Relaxed crystal structures

CuHg2InSe4 (Cm), relaxed in HSE06+D3:
{"group": "Cm", "cell": {"a": 15.505, "b": 4.175, "c": 7.192, "beta": 117.42}, "sites": [["Cu", "2a", 0, 0, 0], ["Hg", "2a", 0.2401, 0, 0.8756], ["Hg", "2a", 0.7396, 0, 0.4193], ["In", "2a", 0.4926, 0, 0.4652], ["Se", "2a", 0.0493, 0, 0.717], ["Se", "2a", 0.3061, 0, 0.2923], ["Se", "2a", 0.5524, 0, 0.187], ["Se", "2a", 0.8244, 0, 0.8209]]}

CuHg2InSe4 (I-42m), relaxed in HSE06+D3:
{"group": "I-42m", "cell": {"a": 5.894, "c": 11.912}, "sites": [["Cu", "2a", 0, 0, 0], ["In", "2b", 0, 0, 0.5], ["Hg", "4d", 0, 0.5, 0.25], ["Se", "8i", 0.2376, 0.2376, 0.1156]]}

AgIn2AsSe2 (I-4m2), relaxed in HSE06+D3:
{"group": "I-4m2", "cell": {"a": 4.206, "c": 18.367}, "sites": [["Ag", "2a", 0, 0, 0], ["In", "4e", 0, 0, 0.3327], ["As", "2c", 0, 0.5, 0.25], ["Se", "4f", 0, 0.5, 0.5846]]}
